Relaxed structures from a DFT study of SiHOC(CH3)(CHC(CH3)(O)) adsorbed on Mo(111)

They can include metastable forms and reference structures, such as a clean host or a free molecule. Learned potentials proposed many of the starting structures, and made any amorphous part.

A slab (C5H8Mo84O2Si), relaxed in rev-vdW-DF2 with the first 42 atoms held:
100
Lattice="11.7814 0 0 -5.8907 10.203 0 0 0 27.5" pbc="T T F"
Mo 9.257 0.486 6
Mo 1.683 1.943 6
Mo 5.891 3.401 6
Mo -1.683 4.859 6
Mo 2.525 6.316 6
Mo 6.732 7.774 6
Mo -0.841 9.231 6
Mo 6.732 0.972 6.909
Mo -0.841 2.429 6.909
Mo 3.366 3.887 6.909
Mo 7.574 5.344 6.909
Mo 0 6.802 6.909
Mo 4.208 8.26 6.909
Mo -3.366 9.717 6.909
Mo 0 0 7.818
Mo 4.208 1.458 7.818
Mo 8.415 2.915 7.818
Mo 0.842 4.373 7.818
Mo 5.049 5.83 7.818
Mo -2.525 7.288 7.818
Mo 1.683 8.745 7.818
Mo 9.257 0.486 8.727
Mo 1.683 1.943 8.727
Mo 5.891 3.401 8.727
Mo -1.683 4.859 8.727
Mo 2.525 6.316 8.727
Mo 6.732 7.774 8.727
Mo -0.841 9.231 8.727
Mo 6.732 0.972 9.636
Mo -0.841 2.429 9.636
Mo 3.366 3.887 9.636
Mo 7.574 5.344 9.636
Mo 0 6.802 9.636
Mo 4.208 8.26 9.636
Mo -3.366 9.717 9.636
Mo 0 0 10.545
Mo 4.208 1.458 10.545
Mo 8.415 2.915 10.545
Mo 0.842 4.373 10.545
Mo 5.049 5.83 10.545
Mo -2.525 7.288 10.545
Mo 1.683 8.745 10.545
Mo 5.892 3.403 11.448
Mo 9.258 0.483 11.471
Mo 1.682 1.941 11.472
Mo -1.682 4.858 11.468
Mo 2.524 6.319 11.468
Mo 6.737 7.778 11.468
Mo -0.837 9.227 11.469
Mo 6.732 0.957 12.396
Mo -0.838 2.425 12.399
Mo 3.362 3.882 12.39
Mo 7.579 5.346 12.391
Mo 0.004 6.808 12.397
Mo 4.217 8.261 12.363
Mo -3.367 9.708 12.391
Mo 4.21 1.452 13.267
Mo 8.404 2.911 13.289
Mo 0.839 4.373 13.297
Mo 5.038 5.859 13.264
Mo -2.53 7.279 13.306
Mo 1.703 8.749 13.315
Mo 5.876 10.182 13.313
Mo 5.866 3.418 14.134
Mo 9.257 0.477 14.248
Mo 2.55 6.314 14.21
Mo 1.687 1.915 14.264
Mo -1.687 4.841 14.268
Mo 6.7 7.733 14.261
Mo -0.859 9.244 14.273
Mo -0.827 2.416 15.023
Mo 3.336 3.887 15.023
Mo 0.021 6.822 15.018
Mo -3.381 9.698 15.021
Mo 6.723 0.934 15.066
Mo 7.577 5.335 15.056
Mo 4.199 8.258 15.1
Mo 0.833 4.359 15.746
Mo 0.046 0.051 15.769
Mo 4.198 1.472 15.821
Mo 8.362 2.913 15.768
Mo -2.498 7.302 15.753
Mo 1.679 8.708 15.829
Mo 5.06 5.821 15.929
Si 5.975 3.295 16.672
O 3.381 8.238 17.075
H 4.846 2.304 17.399
C 3.813 6.97 17.527
H 1.847 6.096 17.636
O 5.283 4.583 17.831
C 5.974 5.785 18.029
C 5.189 6.953 17.954
H 5.729 7.903 18.052
H 7.951 4.949 18.253
C 2.749 6.204 18.27
H 3.107 5.21 18.567
H 7.829 6.709 18.572
C 7.319 5.739 18.682
H 2.454 6.763 19.178
H 7.2 5.536 19.761

A slab (C5H8Mo84O2Si), relaxed in rev-vdW-DF2 with the first 42 atoms held:
100
Lattice="11.7814 0 0 -5.8907 10.203 0 0 0 27.5" pbc="T T F"
Mo 9.257 0.486 6
Mo 1.683 1.943 6
Mo 5.891 3.401 6
Mo -1.683 4.859 6
Mo 2.525 6.316 6
Mo 6.732 7.774 6
Mo -0.841 9.231 6
Mo 6.732 0.972 6.909
Mo -0.841 2.429 6.909
Mo 3.366 3.887 6.909
Mo 7.574 5.344 6.909
Mo 0 6.802 6.909
Mo 4.208 8.26 6.909
Mo -3.366 9.717 6.909
Mo 0 0 7.818
Mo 4.208 1.458 7.818
Mo 8.415 2.915 7.818
Mo 0.842 4.373 7.818
Mo 5.049 5.83 7.818
Mo -2.525 7.288 7.818
Mo 1.683 8.745 7.818
Mo 9.257 0.486 8.727
Mo 1.683 1.943 8.727
Mo 5.891 3.401 8.727
Mo -1.683 4.859 8.727
Mo 2.525 6.316 8.727
Mo 6.732 7.774 8.727
Mo -0.841 9.231 8.727
Mo 6.732 0.972 9.636
Mo -0.841 2.429 9.636
Mo 3.366 3.887 9.636
Mo 7.574 5.344 9.636
Mo 0 6.802 9.636
Mo 4.208 8.26 9.636
Mo -3.366 9.717 9.636
Mo 0 0 10.545
Mo 4.208 1.458 10.545
Mo 8.415 2.915 10.545
Mo 0.842 4.373 10.545
Mo 5.049 5.83 10.545
Mo -2.525 7.288 10.545
Mo 1.683 8.745 10.545
Mo 9.256 0.481 11.45
Mo 1.678 1.939 11.471
Mo 5.889 3.397 11.462
Mo -1.675 4.863 11.467
Mo 2.521 6.316 11.47
Mo 6.733 7.779 11.468
Mo -0.839 9.231 11.469
Mo 6.728 0.962 12.392
Mo -0.838 2.425 12.388
Mo 3.363 3.883 12.385
Mo 7.563 5.349 12.378
Mo 0.01 6.798 12.401
Mo 4.213 8.248 12.389
Mo -3.372 9.712 12.4
Mo 4.2 1.45 13.296
Mo 8.419 2.932 13.264
Mo 0.831 4.359 13.31
Mo 5.03 5.844 13.265
Mo -2.515 7.278 13.296
Mo 1.709 8.732 13.306
Mo 5.865 10.186 13.325
Mo 9.236 0.483 14.131
Mo 5.889 3.409 14.224
Mo 6.717 7.767 14.229
Mo -0.841 9.224 14.245
Mo 1.669 1.912 14.266
Mo -1.703 4.847 14.251
Mo 2.536 6.31 14.255
Mo 6.693 0.974 15.022
Mo 3.371 3.875 15.013
Mo 7.541 5.37 14.996
Mo 0.025 6.807 15.025
Mo -3.363 9.689 15.029
Mo -0.832 2.461 15.081
Mo 4.238 8.205 15.202
Mo -2.503 7.272 15.739
Mo 11.74 0.049 15.834
Mo 4.196 1.458 15.751
Mo 8.342 2.99 15.807
Mo 0.841 4.371 15.766
Mo 5.053 5.679 15.861
Mo 1.747 8.742 15.854
Si 9.32 0.832 16.59
H 8.516 2.016 17.431
C 3.287 8.493 17.498
C 4.784 8.565 17.566
O 2.717 9.818 17.647
O 5.163 6.225 17.796
H 7.68 6.986 17.943
C 5.595 7.458 17.906
H 5.161 9.516 17.998
H 1.474 7.625 18.316
H 2.891 6.545 18.355
C 2.568 7.584 18.476
C 6.959 7.624 18.495
H -4.475 8.665 18.484
H 6.939 7.248 19.532
H 2.761 7.915 19.514

A slab (C5H8Mo84O2Si), relaxed in rev-vdW-DF2 with the first 42 atoms held:
100
Lattice="11.7814 0 0 -5.8907 10.203 0 0 0 27.5" pbc="T T F"
Mo 9.257 0.486 6
Mo 1.683 1.943 6
Mo 5.891 3.401 6
Mo -1.683 4.859 6
Mo 2.525 6.316 6
Mo 6.732 7.774 6
Mo -0.841 9.231 6
Mo 6.732 0.972 6.909
Mo -0.841 2.429 6.909
Mo 3.366 3.887 6.909
Mo 7.574 5.344 6.909
Mo 0 6.802 6.909
Mo 4.208 8.26 6.909
Mo -3.366 9.717 6.909
Mo 0 0 7.818
Mo 4.208 1.458 7.818
Mo 8.415 2.915 7.818
Mo 0.842 4.373 7.818
Mo 5.049 5.83 7.818
Mo -2.525 7.288 7.818
Mo 1.683 8.745 7.818
Mo 9.257 0.486 8.727
Mo 1.683 1.943 8.727
Mo 5.891 3.401 8.727
Mo -1.683 4.859 8.727
Mo 2.525 6.316 8.727
Mo 6.732 7.774 8.727
Mo -0.841 9.231 8.727
Mo 6.732 0.972 9.636
Mo -0.841 2.429 9.636
Mo 3.366 3.887 9.636
Mo 7.574 5.344 9.636
Mo 0 6.802 9.636
Mo 4.208 8.26 9.636
Mo -3.366 9.717 9.636
Mo 0 0 10.545
Mo 4.208 1.458 10.545
Mo 8.415 2.915 10.545
Mo 0.842 4.373 10.545
Mo 5.049 5.83 10.545
Mo -2.525 7.288 10.545
Mo 1.683 8.745 10.545
Mo 6.73 7.775 11.444
Mo 9.254 0.49 11.469
Mo 1.686 1.946 11.47
Mo 5.892 3.401 11.471
Mo -1.68 4.852 11.467
Mo 2.522 6.313 11.471
Mo -0.839 9.232 11.468
Mo 6.734 0.978 12.398
Mo -0.839 2.425 12.369
Mo 3.364 3.878 12.405
Mo 7.576 5.33 12.391
Mo 0.004 6.795 12.385
Mo 4.197 8.256 12.376
Mo -3.364 9.718 12.399
Mo -0.012 0.022 13.274
Mo 4.205 1.447 13.307
Mo 8.43 2.923 13.321
Mo 0.821 4.347 13.317
Mo 5.051 5.83 13.284
Mo -2.53 7.284 13.274
Mo 1.681 8.739 13.3
Mo 6.743 7.788 14.119
Mo 9.262 0.491 14.221
Mo 1.647 1.915 14.248
Mo -1.689 4.877 14.227
Mo 5.879 3.393 14.278
Mo 2.524 6.28 14.268
Mo -0.847 9.207 14.257
Mo 6.75 0.989 15.032
Mo 3.343 3.855 15.03
Mo -0.003 6.789 15.022
Mo 4.197 8.255 15.031
Mo -3.378 9.732 15.042
Mo -0.861 2.404 15.108
Mo 7.578 5.311 15.066
Mo 1.652 8.721 15.74
Mo 4.212 1.439 15.753
Mo 8.414 2.902 15.835
Mo 0.879 4.435 15.773
Mo 5.092 5.857 15.77
Mo -2.529 7.314 15.823
Mo 5.762 10.154 15.923
Si 6.748 7.65 16.646
O 10.215 2.687 17.077
H -3.558 7.614 17.409
C -0.732 1.619 17.479
C 10.335 0.404 17.816
H 9.238 0.466 17.82
H 1.01 2.862 17.847
O 6.329 9.119 17.852
C 4.967 9.324 18.011
H 4.427 7.243 18.267
C 0.404 2.088 18.358
H 3.088 8.406 18.541
H 1.085 1.26 18.602
C 4.17 8.238 18.663
H 0.007 2.518 19.295
H 4.399 8.239 19.744

A slab (C5H8Mo84O2Si), relaxed in rev-vdW-DF2 with the first 42 atoms held:
100
Lattice="11.7814 0 0 -5.8907 10.203 0 0 0 27.5" pbc="T T F"
Mo 9.257 0.486 6
Mo 1.683 1.943 6
Mo 5.891 3.401 6
Mo -1.683 4.859 6
Mo 2.525 6.316 6
Mo 6.732 7.774 6
Mo -0.841 9.231 6
Mo 6.732 0.972 6.909
Mo -0.841 2.429 6.909
Mo 3.366 3.887 6.909
Mo 7.574 5.344 6.909
Mo 0 6.802 6.909
Mo 4.208 8.26 6.909
Mo -3.366 9.717 6.909
Mo 0 0 7.818
Mo 4.208 1.458 7.818
Mo 8.415 2.915 7.818
Mo 0.842 4.373 7.818
Mo 5.049 5.83 7.818
Mo -2.525 7.288 7.818
Mo 1.683 8.745 7.818
Mo 9.257 0.486 8.727
Mo 1.683 1.943 8.727
Mo 5.891 3.401 8.727
Mo -1.683 4.859 8.727
Mo 2.525 6.316 8.727
Mo 6.732 7.774 8.727
Mo -0.841 9.231 8.727
Mo 6.732 0.972 9.636
Mo -0.841 2.429 9.636
Mo 3.366 3.887 9.636
Mo 7.574 5.344 9.636
Mo 0 6.802 9.636
Mo 4.208 8.26 9.636
Mo -3.366 9.717 9.636
Mo 0 0 10.545
Mo 4.208 1.458 10.545
Mo 8.415 2.915 10.545
Mo 0.842 4.373 10.545
Mo 5.049 5.83 10.545
Mo -2.525 7.288 10.545
Mo 1.683 8.745 10.545
Mo 9.255 0.488 11.47
Mo 1.682 1.945 11.467
Mo 5.892 3.4 11.465
Mo -1.69 4.855 11.474
Mo 2.524 6.317 11.466
Mo 6.728 7.776 11.454
Mo -0.838 9.229 11.465
Mo 6.733 0.974 12.39
Mo -0.852 2.426 12.389
Mo 3.368 3.882 12.392
Mo 7.567 5.334 12.382
Mo -0.004 6.804 12.396
Mo 4.202 8.256 12.39
Mo -3.37 9.713 12.387
Mo 11.766 0.008 13.28
Mo 4.189 1.44 13.295
Mo 8.398 2.932 13.313
Mo 0.837 4.367 13.291
Mo 5.063 5.835 13.285
Mo -2.541 7.281 13.277
Mo 1.7 8.747 13.303
Mo 5.867 3.413 14.233
Mo -1.699 4.861 14.25
Mo 6.711 7.75 14.157
Mo -0.822 9.24 14.246
Mo 9.262 0.505 14.271
Mo 1.653 1.93 14.259
Mo 2.536 6.312 14.254
Mo 6.732 0.982 15.021
Mo -0.866 2.448 15.038
Mo 3.361 3.874 15
Mo -0.003 6.793 15.006
Mo 4.189 8.242 15.082
Mo -3.368 9.69 15.052
Mo 7.591 5.319 15.175
Mo 4.18 1.432 15.742
Mo 0.839 4.369 15.729
Mo 11.737 0.071 15.838
Mo 8.373 2.894 15.808
Mo -2.544 7.303 15.799
Mo 1.665 8.748 15.755
Mo 4.945 5.815 15.882
Si 6.592 8.003 16.627
C 8.161 6.144 17.428
C 7.736 4.687 17.547
H 6.167 9.346 17.485
O 5.387 4.994 17.694
H -1.7 7.265 17.806
O 7.2 7.104 17.94
H 8.54 4.062 17.98
C 6.439 4.296 17.971
H -1.634 5.509 18.115
C -2.305 6.376 18.17
H 5.382 2.471 18.363
C 6.209 3.062 18.792
H 7.102 2.429 18.87
H -2.533 6.631 19.219
H 5.895 3.371 19.804
